Relaxed point defects in BaIn2P2 (P63/mmc)

Each is one defect in a periodic cell, named by the atoms that it adds and removes. Nearby atoms may have rearranged, and its site needn't be the most stable one. Unless it was free, the lattice is the bulk crystal's, which may come from another functional.

One interstitial P atom (Ba14In28P29, charge +2, atomic moments summing to 0.5 μB), loosely relaxed in r2SCAN+rVV10:
71
Lattice="8.3537 7.2345 0 -2.0884 10.8518 0 0 0 18.3489" pbc="T T T"
Ba 2.072 3.653 0.02
Ba -0.022 7.241 0.025
Ba 8.312 7.25 0.038
Ba 4.165 7.256 0
Ba 2.088 10.865 0.036
Ba 6.253 10.866 0.004
Ba 4.18 14.502 0.018
P -0.018 4.841 2.104
P 4.16 4.846 2.103
P 2.069 8.451 2.103
P 6.241 8.467 2.111
P -0.02 12.083 2.098
P 4.166 12.084 2.103
P 6.248 15.694 2.121
In -0.026 2.436 3.173
In 2.065 6.044 3.181
In 6.236 6.051 3.171
In -0.017 9.672 3.164
In 4.146 9.671 3.166
In 2.066 13.286 3.17
In 6.247 13.278 3.177
In -0.046 2.47 5.932
In 2.049 6.063 5.942
In 6.217 6.063 5.928
In -0.032 9.696 5.916
In 4.125 9.689 5.92
In 2.049 13.309 5.931
In 6.245 13.291 5.936
P 4.145 4.856 7.025
P 2.052 8.483 7.005
P 6.216 8.485 6.98
P -0.045 12.111 7.001
P 4.155 12.091 7.01
P 6.249 15.714 6.979
P -0.026 4.873 7.055
Ba 8.266 7.267 9.011
Ba 2.04 10.918 9.032
Ba 2.073 3.647 9.125
Ba -0.02 7.318 9.101
Ba 4.136 7.275 9.088
Ba 6.233 10.856 9.09
Ba 4.209 14.521 9.061
P 6.195 6.055 11.226
P 4.069 9.713 11.223
P 6.337 13.255 11.209
P 2.225 13.358 11.184
P -0.054 2.302 11.312
P 2.049 6.097 11.26
P -0.193 9.913 11.359
In 4.155 4.891 12.349
In 6.036 8.426 12.349
In 4.321 12.111 12.33
In 0.043 4.861 12.398
In 2.097 8.501 12.418
In 6.13 15.615 12.384
P 0.612 0.586 12.498
In 1.171 11.821 12.847
In 4.164 4.854 15.127
In 6.235 8.439 15.116
In 4.183 12.075 15.131
In -0.004 4.855 15.154
In 2.074 8.469 15.192
In 6.231 15.684 15.152
In -0.015 12.05 15.361
P -0.029 2.422 16.163
P 2.073 6.052 16.204
P 6.244 6.051 16.2
P -0.042 9.635 16.24
P 4.16 9.679 16.201
P 2.101 13.307 16.237
P 6.252 13.275 16.209

Ba in place of one In atom (Ba15In27P28, charge +1), loosely relaxed in r2SCAN+rVV10:
70
Lattice="8.3537 7.2345 0 -2.0884 10.8518 0 0 0 18.3489" pbc="T T T"
P 0.005 4.908 2.017
P 6.171 8.385 1.997
P 0.093 12.006 1.99
P 4.166 4.796 2.095
P 2.087 8.429 2.101
P 4.21 12.055 2.103
P 6.252 15.695 2.101
In 2.061 6.026 3.12
In 6.217 6.039 3.114
In 4.174 9.62 3.118
In 0.014 9.659 3.114
In 2.094 13.223 3.117
In 6.299 13.287 3.123
Ba -0.001 2.375 3.834
In 6.293 5.979 5.903
In 2.154 6.055 5.902
In -0.024 9.579 5.902
In 4.113 9.703 5.902
In 2.099 13.321 5.904
In 6.191 13.262 5.905
In -0.007 2.429 6.981
P 4.197 4.843 7.036
P 0.006 4.886 7.019
P 2.087 8.444 7.032
P 6.221 8.425 7.005
P 0.035 12.031 7.013
P 4.145 12.069 7.035
P 6.271 15.648 7.035
Ba 0.008 7.249 9.204
Ba 4.171 7.247 9.198
Ba 2.077 10.85 9.194
Ba 4.176 14.477 9.162
Ba 2.201 3.684 9.292
Ba 6.149 10.926 9.29
Ba 6.252 17.965 9.29
P -0.005 2.42 11.23
P 2.088 6.049 11.31
P 6.246 6.018 11.304
P 0.01 9.645 11.311
P 4.16 9.649 11.307
P 2.108 13.259 11.296
P 6.261 13.291 11.296
In -0.004 4.822 12.365
In 4.179 4.819 12.394
In 2.093 8.447 12.404
In 6.277 8.444 12.363
In 0.002 12.075 12.366
In 4.188 12.067 12.395
In 6.265 15.683 12.394
In -0.007 4.81 15.128
In 4.181 4.819 15.147
In 6.292 8.432 15.127
In 0.008 12.074 15.13
In 4.194 12.055 15.147
In 6.277 15.677 15.149
In 2.098 8.44 15.151
P 0.002 2.409 16.195
P 2.065 6.016 16.179
P 6.266 6.027 16.197
P 4.206 9.631 16.18
P 0.005 9.67 16.185
P 2.096 13.261 16.2
P 6.271 13.263 16.202
Ba 2.083 3.613 18.317
Ba 4.128 7.198 18.281
Ba -0.003 7.286 18.295
Ba 2.15 10.817 18.286
Ba 6.276 10.844 18.327
Ba -2.087 10.852 18.318
Ba 4.183 14.467 18.319

Ba in place of one In atom (Ba15In27P28, charge -1), loosely relaxed in r2SCAN+rVV10:
70
Lattice="8.3537 7.2345 0 -2.0884 10.8518 0 0 0 18.3489" pbc="T T T"
Ba -0.02 7.124 0.036
Ba 4.176 14.367 0.038
Ba 2.021 3.458 0.068
Ba 6.304 10.709 0.095
P 6.056 8.173 1.92
P 0.19 11.799 1.928
P 4.082 4.634 2.108
P -0.011 4.684 2.136
P 2.141 8.249 2.101
P 4.234 11.959 2.145
P 6.248 15.608 2.177
In 6.056 5.834 3.135
In 0.158 9.449 3.124
In 1.996 5.844 3.214
In 4.195 9.503 3.16
In 2.078 13.069 3.162
In 6.345 13.139 3.208
Ba -0.022 0.969 3.968
In 4.214 9.726 5.941
In 2.061 13.303 5.94
In 0.02 3.17 5.989
In 6.186 6.112 5.969
In 2.057 6.163 5.994
In 0.053 9.719 5.965
In 6.273 13.4 5.988
P 4.146 4.881 7.04
P 6.313 8.561 7.013
P 4.19 12.136 7.033
P -0.037 12.164 7.027
P 6.251 15.811 7.013
P 2.122 8.558 7.063
P 0 5.221 7.399
Ba -0.002 0.125 9.116
Ba 4.18 7.31 9.143
Ba 4.193 14.546 9.132
Ba 2.099 3.706 9.208
Ba 6.252 10.939 9.193
Ba 2.094 10.963 9.153
Ba -0.004 7.504 9.326
P -0.002 2.488 11.292
P 2.089 6.112 11.304
P 6.272 6.095 11.261
P 4.174 9.716 11.29
P 2.102 13.342 11.292
P 6.255 13.351 11.295
P -0.003 9.797 11.365
In -0.009 4.896 12.368
In 4.201 4.901 12.365
In 2.101 8.526 12.388
In 6.274 8.495 12.354
In 4.183 12.13 12.383
In 0.011 12.185 12.414
In 6.26 15.763 12.39
In -0.038 4.721 15.132
In 4.173 4.722 15.131
In 2.1 8.345 15.144
In 6.297 8.335 15.117
In 0.018 11.995 15.175
In 4.186 11.984 15.151
In 6.286 15.575 15.153
P -0.014 2.321 16.214
P 2.038 5.904 16.18
P 6.267 5.923 16.2
P 4.226 9.543 16.174
P 0.018 9.564 16.218
P 2.097 13.191 16.249
P 6.254 13.171 16.245
Ba 4.094 7.05 18.219
Ba 2.215 10.694 18.29
Ba 6.269 17.968 18.312

Ba in place of one P atom (Ba15In28P27, charge +1, atomic moments summing to 1 μB), loosely relaxed in r2SCAN+rVV10:
70
Lattice="8.3537 7.2345 0 -2.0884 10.8518 0 0 0 18.3489" pbc="T T T"
Ba 0.026 7.27 0.001
Ba 6.289 10.846 0.023
Ba 4.153 14.426 0.041
Ba 4.22 7.238 0.072
P 0.031 4.817 2.093
P 4.182 4.804 2.122
P 2.103 8.435 2.125
P 6.312 8.426 2.119
P 0.014 12.049 2.101
P 4.187 12.03 2.123
P 6.282 15.669 2.099
In 0.027 2.408 3.177
In 2.095 6.02 3.188
In 6.281 6.009 3.182
In 0.006 9.642 3.19
In 4.2 9.623 3.178
In 2.089 13.244 3.188
In 6.281 13.251 3.159
In 0.049 2.369 5.935
In 2.141 6.006 5.946
In 4.194 9.597 5.932
In 6.307 13.248 5.924
In 6.302 5.98 5.95
In 0.037 9.611 5.956
In 2.093 13.237 5.953
P 0.055 4.786 7.006
P 4.219 4.788 7.049
P 2.131 8.408 7.033
P 6.309 8.406 7.01
P 0.035 12.016 7.049
P 4.208 12.028 6.994
P 6.306 15.644 7.04
Ba 6.262 10.862 8.947
Ba 2.145 3.586 9.108
Ba 0.051 7.182 9.124
Ba 4.234 7.22 9.145
Ba -2.076 10.805 9.124
Ba 2.124 10.806 9.165
Ba 4.228 14.422 9.162
P 2.138 5.988 11.231
P 0.011 9.587 11.216
P 2.134 13.189 11.245
P 6.276 5.948 11.253
P 4.378 9.663 11.26
P 6.352 13.165 11.279
In -0.172 12.123 12.008
In 4.152 4.684 12.331
In 2.154 8.549 12.307
In 6.27 15.688 12.337
In 4.188 12.086 12.369
Ba 7.393 10.239 12.722
In 0.142 6.26 12.883
In 5.114 7.626 12.884
In 0.059 12.027 14.889
In 4.209 4.791 15.127
In 2.135 8.461 15.126
In 6.303 15.653 15.132
In 4.208 12.056 15.159
In 6.212 8.325 15.347
In 0.079 4.959 15.352
P 0.011 2.418 16.064
P 0.015 9.667 16.145
P 2.075 13.22 16.168
P 6.279 5.938 16.3
P 2.195 6.079 16.289
P 4.181 9.664 16.294
P 6.256 13.284 16.3
Ba 2.114 3.595 18.32
Ba -2.045 10.841 18.318
Ba 2.075 10.845 18.338

Ba in place of one P atom (Ba15In28P27, charge +3), loosely relaxed in r2SCAN+rVV10:
70
Lattice="8.3537 7.2345 0 -2.0884 10.8518 0 0 0 18.3489" pbc="T T T"
Ba 2.09 3.605 0.042
Ba 4.2 7.255 0.031
Ba 2.122 10.814 0.031
Ba -0.01 7.226 0.112
Ba 4.157 14.514 0.064
P -0.024 4.795 2.104
P 4.155 4.825 2.118
P 2.091 8.431 2.127
P 6.264 8.437 2.101
P -0.008 12.038 2.079
P 4.179 12.049 2.092
P 6.252 15.692 2.12
In -0.01 2.389 3.162
In 2.058 6.013 3.168
In 6.244 6.035 3.177
In -0.01 9.647 3.174
In 4.175 9.645 3.178
In 2.069 13.247 3.151
In 6.243 13.257 3.165
In -0.076 2.358 5.909
In 2.023 6.008 5.909
In 6.218 6.007 5.93
In -0.058 9.604 5.926
In 4.12 9.609 5.931
In 2.032 13.215 5.908
In 6.191 13.238 5.922
P -0.066 4.772 6.981
P 4.124 4.794 6.982
P 2.039 8.405 7
P 6.21 8.405 7.018
P -0.069 12.019 6.992
P 4.128 12.024 7.014
P 6.206 15.652 7.019
Ba 2.08 3.598 8.915
Ba -0.043 7.165 9.027
Ba 4.113 7.219 9.111
Ba 8.287 7.194 9.084
Ba 2.015 10.816 9.054
Ba 6.188 10.809 9.05
Ba 4.102 14.444 9.097
P 6.156 5.991 11.238
P -0.068 9.505 11.189
P 6.197 13.264 11.205
P 1.987 5.877 11.266
P 4.07 9.638 11.256
P 1.962 13.233 11.26
In 6.325 8.535 12.021
In 2.113 8.315 12.33
In 6.117 15.755 12.339
In 4.178 4.799 12.392
In 4.186 12.053 12.367
Ba 0.889 3 12.739
In 0.942 11.294 12.696
In -0.187 6.151 12.819
In 6.224 8.415 14.889
In 4.181 12.057 15.148
In 6.243 15.672 15.149
In 4.189 4.819 15.163
In 2.111 8.417 15.159
In 0.154 11.924 15.336
In -0.027 5.019 15.402
P 0.042 2.433 15.944
P 6.261 6.08 16.147
P 4.209 9.632 16.128
P 2.135 6.057 16.294
P -0.002 9.551 16.273
P 2.132 13.27 16.273
P 6.189 13.307 16.308
Ba 8.335 7.241 18.341
Ba 6.257 10.819 18.336

Ba in place of one P atom (Ba15In28P27, charge +5), loosely relaxed in r2SCAN+rVV10:
70
Lattice="8.3537 7.2345 0 -2.0884 10.8518 0 0 0 18.3489" pbc="T T T"
Ba 2.079 3.618 0.034
Ba 8.349 7.234 0.041
Ba 6.258 10.853 0.046
Ba 4.161 7.238 0.093
Ba 0.001 7.253 0.071
Ba 2.077 10.849 0.074
Ba 4.159 14.459 0.09
P -0.009 4.82 2.095
P 4.151 4.814 2.118
P 2.08 8.445 2.138
P 6.269 8.443 2.105
P 4.179 12.049 2.121
P -0.015 12.067 2.095
P 6.259 15.688 2.118
In -0.011 2.416 3.16
In 2.062 6.023 3.168
In 6.244 6.031 3.151
In 4.174 9.643 3.165
In -0.015 9.663 3.166
In 2.068 13.255 3.157
In 6.26 13.264 3.153
In 0.015 2.401 5.897
In 2.09 6.025 5.901
In 6.274 6.026 5.89
In 0.024 9.645 5.899
In 4.181 9.626 5.897
In 6.284 13.237 5.893
In 2.078 13.254 5.894
P 6.281 15.664 6.95
P 0.019 4.8 6.998
P 4.192 4.815 6.968
P 2.105 8.433 6.975
P 6.291 8.434 6.982
P 0.009 12.051 7.001
P 4.185 12.052 6.958
Ba 2.197 3.641 8.946
Ba 6.194 10.889 8.91
Ba 6.278 17.976 8.924
Ba 0.037 7.216 9.004
Ba 4.196 7.244 9.008
Ba 2.103 10.83 9.024
Ba 4.209 14.458 9.023
P 2.127 6.01 11.188
P 6.278 6.016 11.195
P 4.234 9.647 11.243
P -0.022 9.657 11.2
P 6.315 13.25 11.207
P 2.17 13.254 11.207
In 2.098 8.471 12.327
In 4.162 4.736 12.383
In 4.295 12.063 12.409
In 6.236 15.739 12.393
In 0.715 11.69 12.553
Ba -0.274 2.49 12.726
In 0.049 5.863 12.654
In 5.327 7.824 12.705
In 4.169 4.81 15.173
In 2.093 8.447 15.162
In 4.197 12.071 15.179
In 6.253 15.685 15.176
In 0.004 5.004 15.318
In 0.092 12.01 15.252
In 6.098 8.335 15.35
P -0.042 2.424 15.897
P -0.007 9.63 16.205
P 2.104 13.268 16.226
P 6.243 5.972 16.276
P 2.129 6.065 16.25
P 4.12 9.679 16.255
P 6.23 13.304 16.267

Ba in place of one P atom (Ba15In28P27, charge -1), relaxed in r2SCAN+rVV10:
70
Lattice="8.3537 7.2345 0 -2.0884 10.8518 0 0 0 18.3489" pbc="T T T"
Ba 0.001 7.235 0.009
Ba 4.223 7.228 0.01
Ba 6.272 10.806 0.011
Ba 4.115 14.454 0.002
P -0.002 4.789 2.12
P 4.158 4.79 2.139
P 2.095 8.412 2.119
P 6.286 8.394 2.139
P -0.003 12.003 2.099
P 4.162 12.016 2.118
P 6.25 15.63 2.126
In 0.009 2.371 3.189
In 2.071 6.002 3.195
In 6.254 5.983 3.212
In -0.013 9.606 3.194
In 4.176 9.606 3.195
In 2.063 13.215 3.193
In 6.246 13.222 3.195
In 0.004 2.346 5.956
In 2.084 5.979 5.961
In 6.284 5.963 5.983
In -0.01 9.585 5.968
In 4.173 9.569 5.96
In 2.058 13.196 5.964
In 6.262 13.212 5.975
P 0.016 4.75 7.047
P 4.18 4.767 7.035
P 2.087 8.388 7.036
P 6.285 8.377 7.042
P 4.161 11.98 7.025
P -0.016 11.988 7.056
P 6.28 15.625 7.074
Ba 2.19 3.561 9.123
Ba 6.214 10.816 9.061
Ba 0.026 7.155 9.175
Ba 4.161 7.206 9.169
Ba 2.044 10.785 9.209
Ba 4.179 14.381 9.156
Ba 6.262 18.04 9.262
P 6.078 5.862 11.229
P 4.248 9.672 11.222
P 6.308 13.254 11.248
P 2.068 5.93 11.306
P 0.002 9.48 11.328
P 2.188 13.134 11.292
In 6.374 8.267 12.047
In -0.087 12.015 12.029
In 2.29 8.486 12.318
In 6.081 15.693 12.307
In 4.082 4.661 12.364
In 4.272 12.058 12.359
Ba -0.178 3.661 12.45
In 0.054 6.782 13.25
In 0.001 12.047 14.936
In 6.25 8.407 14.962
In 4.17 4.781 15.141
In 2.127 8.429 15.143
In 4.205 12.039 15.147
In 6.252 15.637 15.134
In 0.007 4.823 15.41
P -0.014 2.322 16.247
P 6.244 6.014 16.186
P -0.001 9.637 16.15
P 4.213 9.625 16.216
P 2.072 13.212 16.194
P 2.142 6.039 16.34
P 6.22 13.274 16.359
Ba 2.076 3.564 18.327
Ba 2.079 10.814 18.293
Ba 6.267 18.017 18.294

Ba in place of one P atom (Ba15In28P27, charge -3), relaxed in r2SCAN+rVV10:
70
Lattice="8.3537 7.2345 0 -2.0884 10.8518 0 0 0 18.3489" pbc="T T T"
P 0.004 4.788 2.099
P 4.169 4.79 2.111
P 2.101 8.413 2.095
P 6.293 8.398 2.114
P -0.001 12.002 2.074
P 4.162 12.011 2.098
P 6.26 15.624 2.101
In 0.018 2.37 3.194
In 2.079 6.002 3.184
In 6.265 5.984 3.198
In -0.01 9.605 3.188
In 4.182 9.603 3.192
In 2.065 13.215 3.184
In 6.25 13.218 3.191
In 0.029 2.366 5.976
In 2.075 6.007 5.953
In 6.27 5.993 5.974
In -0.025 9.612 5.97
In 4.168 9.592 5.966
In 2.068 13.237 5.962
In 6.27 13.225 5.976
P 0.028 4.785 7.007
P 4.17 4.819 6.999
P 2.071 8.419 6.994
P 6.294 8.411 7.018
P 4.152 12.018 6.984
P 6.264 15.649 7.042
P 0.018 12.008 7.053
Ba 6.213 10.836 9.059
Ba 4.136 14.379 9.145
Ba 2.194 3.549 9.166
Ba 0.021 7.16 9.17
Ba 4.144 7.243 9.17
Ba 2.097 10.744 9.249
Ba 6.258 18.03 9.247
P 5.938 5.805 11.234
P 6.281 13.298 11.237
P 2.044 5.916 11.31
P 4.451 9.668 11.289
P 2.146 13.063 11.339
P -0.01 9.431 11.367
In -0.182 11.982 12.033
In 6.486 8.126 12.114
In 2.378 8.53 12.222
In 6 15.748 12.232
Ba -0.3 3.657 12.338
In 4.288 12.072 12.345
In 3.98 4.586 12.384
In 0.055 6.842 13.103
In -0.02 12.05 14.932
In 6.27 8.4 14.997
In 4.168 4.779 15.145
In 2.113 8.414 15.061
In 4.22 12.034 15.133
In 6.269 15.62 15.067
In 0.028 4.832 15.298
P 0.001 9.627 16.135
P 6.251 5.989 16.196
P 4.204 9.616 16.207
P 2.076 13.202 16.196
P -0.009 2.327 16.283
P 2.136 6.037 16.321
P 6.244 13.267 16.333
Ba 2.082 3.567 18.31
Ba 0.006 7.23 18.325
Ba 4.224 7.225 18.337
Ba 2.076 10.805 18.267
Ba 6.276 10.809 18.333
Ba 4.129 14.436 18.328
Ba 6.275 18.006 18.268

Ba in place of one P atom (Ba15In28P27, charge +2, atomic moments summing to 0.5 μB), loosely relaxed in r2SCAN+rVV10:
70
Lattice="8.3537 7.2345 0 -2.0884 10.8518 0 0 0 18.3489" pbc="T T T"
Ba 2.085 3.611 0.016
Ba 4.195 7.255 0.011
Ba 2.122 10.813 0.011
Ba 4.152 14.519 0.048
Ba -0.01 7.228 0.094
P -0.026 4.796 2.102
P 4.15 4.825 2.113
P 2.089 8.431 2.126
P 6.263 8.437 2.097
P -0.011 12.038 2.076
P 4.176 12.05 2.086
P 6.25 15.69 2.113
In -0.012 2.39 3.163
In 2.055 6.013 3.172
In 6.242 6.033 3.176
In -0.013 9.646 3.174
In 4.174 9.648 3.18
In 2.068 13.248 3.15
In 6.24 13.257 3.171
In -0.078 2.362 5.915
In 2.022 6.007 5.918
In 6.221 6.006 5.934
In -0.063 9.598 5.932
In 4.117 9.609 5.937
In 2.035 13.212 5.91
In 6.188 13.237 5.933
P -0.065 4.775 6.993
P 4.127 4.789 6.982
P 2.033 8.404 7.01
P 6.207 8.406 7.023
P -0.068 12.015 6.991
P 4.123 12.021 7.022
P 6.204 15.647 7.029
Ba 2.089 3.594 8.928
Ba -0.054 7.172 9.079
Ba 4.109 7.202 9.118
Ba 8.292 7.19 9.099
Ba 2.011 10.818 9.084
Ba 6.191 10.827 9.083
Ba 4.107 14.435 9.131
P 6.159 5.996 11.232
P -0.085 9.554 11.196
P 4.084 9.617 11.215
P 6.207 13.256 11.241
P 2.003 5.854 11.259
P 1.967 13.221 11.279
In 6.368 8.542 11.988
In 2.103 8.332 12.306
In 4.169 12.019 12.349
In 6.126 15.748 12.331
In 4.185 4.797 12.37
Ba 0.916 2.987 12.757
In -0.144 6.182 12.828
In 1.002 11.271 12.758
In 6.22 8.42 14.865
In 2.104 8.437 15.132
In 4.171 12.051 15.132
In 6.233 15.678 15.136
In 4.183 4.822 15.153
In 0.138 11.922 15.332
In -0.041 5.025 15.378
P 0.035 2.443 15.955
P 4.206 9.632 16.132
P 6.25 6.082 16.153
P 2.126 6.064 16.285
P -0.01 9.548 16.277
P 2.126 13.27 16.272
P 6.181 13.312 16.304
Ba 8.328 7.244 18.315
Ba 6.253 10.819 18.315

Ba in place of one P atom (Ba15In28P27, charge +4, atomic moments summing to 0.4 μB), loosely relaxed in r2SCAN+rVV10:
70
Lattice="8.3537 7.2345 0 -2.0884 10.8518 0 0 0 18.3489" pbc="T T T"
Ba 2.082 3.603 0.009
Ba -2.079 10.853 0.02
Ba 2.065 10.856 0.047
Ba 4.18 7.242 0.126
Ba 0.007 7.284 0.053
Ba 6.259 10.856 0.056
Ba 4.138 14.434 0.078
P 0.005 4.827 2.086
P 4.154 4.807 2.12
P 2.08 8.45 2.137
P 6.291 8.44 2.115
P 4.172 12.043 2.123
P -0.007 12.06 2.096
P 6.258 15.681 2.105
In 6.264 13.261 3.148
In 0.007 2.42 3.162
In 2.068 6.025 3.174
In 6.254 6.019 3.161
In 4.182 9.639 3.163
In -0.019 9.657 3.175
In 2.068 13.25 3.172
In 0.062 2.377 5.907
In 2.138 6.003 5.918
In 6.304 5.987 5.912
In 0.049 9.625 5.923
In 4.211 9.6 5.9
In 2.103 13.238 5.92
In 6.318 13.239 5.898
P 0.057 4.78 6.991
P 4.221 4.787 7.01
P 2.141 8.416 6.986
P 6.331 8.409 6.971
P 0.047 12.027 7.02
P 4.217 12.025 6.958
P 6.311 15.652 6.988
Ba 6.256 10.851 8.894
Ba 2.176 3.591 9.04
Ba 0.071 7.188 9.019
Ba 4.255 7.23 9.017
Ba -2.038 10.781 9.021
Ba 2.141 10.804 9.078
Ba 4.247 14.412 9.059
P 6.307 5.934 11.19
P 2.219 6.041 11.182
P 0.025 9.581 11.204
P 2.186 13.2 11.243
P 4.324 9.618 11.289
P 6.403 13.176 11.257
In 0.053 12.011 12.163
In 4.185 4.672 12.343
In 2.141 8.565 12.325
In 4.247 12.079 12.396
In 6.28 15.679 12.359
In 0.217 6.023 12.72
Ba 7.443 10.128 12.74
In 5.281 7.615 12.785
In 0.012 12.046 15.018
In 6.259 15.67 15.15
In 4.181 4.815 15.151
In 2.097 8.472 15.16
In 4.195 12.074 15.166
In 0.04 5.035 15.353
In 6.1 8.304 15.394
P -0.069 2.448 15.931
P -0.02 9.684 16.129
P 2.047 13.244 16.131
P 6.253 5.943 16.303
P 2.166 6.09 16.285
P 4.125 9.685 16.272
P 6.233 13.307 16.289

Ba in place of one P atom (Ba15In28P27, charge -2, atomic moments summing to 0.3 μB), loosely relaxed in r2SCAN+rVV10:
70
Lattice="8.3537 7.2345 0 -2.0884 10.8518 0 0 0 18.3489" pbc="T T T"
P 0.005 4.79 2.099
P 4.169 4.792 2.104
P 2.098 8.417 2.09
P 6.296 8.406 2.115
P 0 12.008 2.077
P 4.166 12.016 2.094
P 6.26 15.639 2.091
In 0.018 2.375 3.19
In 2.081 6.007 3.171
In 6.264 5.989 3.188
In -0.009 9.61 3.18
In 4.181 9.607 3.175
In 2.066 13.221 3.174
In 6.251 13.229 3.174
In 2.079 5.995 5.937
In 4.164 9.584 5.944
In 2.056 13.218 5.948
In 0.017 2.356 5.97
In 6.267 5.975 5.961
In -0.019 9.596 5.962
In 6.262 13.231 5.953
P 0.019 4.78 7
P 4.168 4.791 7.005
P 2.082 8.399 7.018
P 6.274 8.384 7.021
P 4.15 12.002 6.982
P 0.005 11.987 7.054
P 6.265 15.64 7.057
Ba 6.22 10.819 9.047
Ba 4.137 14.376 9.128
Ba 2.159 3.538 9.165
Ba 0.007 7.151 9.167
Ba 4.152 7.208 9.158
Ba 2.084 10.772 9.242
Ba 8.344 7.228 9.28
P 6.009 5.795 11.212
P 6.274 13.289 11.233
P 2.059 5.938 11.314
P 0.014 9.465 11.332
P 4.367 9.659 11.255
P 2.16 13.099 11.314
In 6.412 8.123 12.116
In -0.139 12.012 12.053
In 2.344 8.523 12.314
In 4.267 12.066 12.348
In 6.057 15.718 12.277
Ba -0.357 3.604 12.38
In 4.025 4.619 12.373
In 0.069 6.776 13.131
In 0.004 12.048 14.931
In 6.247 8.391 14.992
In 4.179 4.782 15.138
In 2.117 8.426 15.12
In 4.216 12.038 15.134
In 6.276 15.632 15.095
In 0.053 4.851 15.335
P 0.002 9.634 16.144
P -0.01 2.341 16.227
P 6.256 5.993 16.193
P 4.209 9.626 16.214
P 2.082 13.21 16.191
P 2.155 6.045 16.333
P 6.246 13.27 16.323
Ba 2.083 3.57 18.305
Ba 0.006 7.234 18.332
Ba 4.234 7.232 18.344
Ba 2.077 10.816 18.276
Ba 6.282 10.816 18.331
Ba 4.134 14.444 18.33
Ba 6.272 18.031 18.264

In in place of one P atom (Ba14In29P27, charge +2), relaxed in r2SCAN+rVV10:
70
Lattice="8.3537 7.2345 0 -2.0884 10.8518 0 0 0 18.3489" pbc="T T T"
Ba -0.01 7.247 0.01
Ba 4.166 7.238 0.031
Ba 2.089 10.849 0.01
Ba 4.168 14.481 0.008
P -0.008 4.826 2.112
P 4.168 4.819 2.131
P 2.077 8.447 2.142
P 6.264 8.448 2.117
P -0.002 12.064 2.115
P 4.172 12.065 2.123
P 6.252 15.685 2.129
In -0.01 2.417 3.181
In 2.068 6.023 3.188
In 6.247 6.039 3.191
In -0.021 9.662 3.188
In 4.172 9.654 3.185
In 2.075 13.259 3.195
In 6.255 13.27 3.185
In -0.006 2.408 5.95
In 2.069 6.018 5.953
In 6.251 6.035 5.966
In 4.179 9.64 5.954
In -0.014 9.658 5.957
In 2.072 13.255 5.972
In 6.262 13.254 5.959
P -0.003 4.802 7.044
P 4.158 4.814 7.044
P 2.084 8.438 6.998
P 6.279 8.45 7.047
P 4.192 12.042 7.041
P 6.258 15.684 7.034
P -0.016 12.058 7.057
Ba 0.025 7.212 9.108
Ba 4.174 7.26 9.124
Ba 2.076 10.821 9.135
Ba 4.174 14.462 9.139
Ba 2.113 3.619 9.16
Ba 6.251 10.868 9.166
Ba 6.247 18.037 9.158
P 2.155 6.075 11.249
P -0.002 9.554 11.24
P 6.178 5.946 11.265
P 4.165 9.656 11.29
P 2.149 13.209 11.267
P 6.272 13.329 11.251
In 0.017 2.432 12.021
In 4.137 4.743 12.382
In 0.05 5.184 12.377
In 6.001 8.217 12.377
In 2.091 8.434 12.371
In 0.322 11.817 12.389
In 4.273 12.057 12.379
In 6.227 15.708 12.366
In 4.167 4.832 15.146
In 2.09 8.437 15.139
In 4.189 12.072 15.144
In 6.258 15.678 15.135
In 0.003 4.897 15.155
In 6.248 8.436 15.168
In 0.007 12.055 15.171
P -0.009 2.437 16.149
P 2.096 6.047 16.243
P 6.252 6.037 16.208
P -0.005 9.648 16.203
P 4.172 9.655 16.196
P 2.085 13.262 16.201
P 6.251 13.287 16.234
Ba 2.079 3.623 18.335
Ba 8.344 7.247 18.34
Ba 6.265 10.857 18.339

In in place of one P atom (Ba14In29P27, charge +4), relaxed in r2SCAN+rVV10:
70
Lattice="8.3537 7.2345 0 -2.0884 10.8518 0 0 0 18.3489" pbc="T T T"
Ba 2.095 3.616 0.024
Ba 6.258 10.854 0.025
Ba 6.264 18.075 0.025
Ba 4.161 7.232 0.068
Ba 0.004 7.252 0.063
Ba 2.097 10.84 0.059
Ba 4.174 14.472 0.061
P -0.006 4.815 2.088
P 4.162 4.815 2.113
P 2.086 8.441 2.132
P 6.27 8.443 2.091
P -0.007 12.06 2.092
P 4.183 12.053 2.11
P 6.26 15.684 2.116
In -0.008 2.411 3.165
In 2.065 6.017 3.175
In 6.25 6.035 3.166
In 4.181 9.645 3.172
In -0.01 9.658 3.172
In 2.076 13.254 3.168
In 6.263 13.261 3.165
In -0.007 2.407 5.919
In 2.07 6.021 5.922
In 6.249 6.029 5.922
In -0.001 9.649 5.92
In 4.174 9.634 5.921
In 2.077 13.25 5.924
In 6.268 13.252 5.922
P -0.003 4.803 7.025
P 4.161 4.81 7.001
P 2.088 8.437 6.983
P 6.271 8.441 7.011
P 4.192 12.047 7.002
P -0.008 12.055 7.014
P 6.259 15.683 6.989
Ba 2.128 3.611 9.031
Ba 0.015 7.234 9.038
Ba 4.167 7.245 9.049
Ba 6.234 10.862 9.039
Ba 6.258 18.038 9.018
Ba 2.08 10.833 9.058
Ba 4.181 14.468 9.058
P 2.101 6.016 11.211
P 6.242 6.005 11.22
P -0.028 9.634 11.223
P 2.133 13.262 11.241
P 6.272 13.298 11.22
P 4.159 9.643 11.253
In 2.055 8.431 12.343
In 4.155 4.79 12.357
In 0.407 11.836 12.431
In 4.254 12.055 12.369
In 6.237 15.726 12.361
In 0.007 5.333 12.454
In 5.848 8.183 12.453
In -0.014 2.429 13.252
In 4.173 4.817 15.12
In 2.089 8.439 15.122
In 4.205 12.069 15.127
In 6.259 15.687 15.125
In 0.157 11.971 15.237
In 0.004 5.007 15.251
In 6.124 8.353 15.255
P 0 2.417 15.953
P 6.25 5.995 16.222
P 2.121 6.051 16.223
P -0.004 9.616 16.214
P 4.142 9.669 16.202
P 2.124 13.276 16.211
P 6.24 13.297 16.228
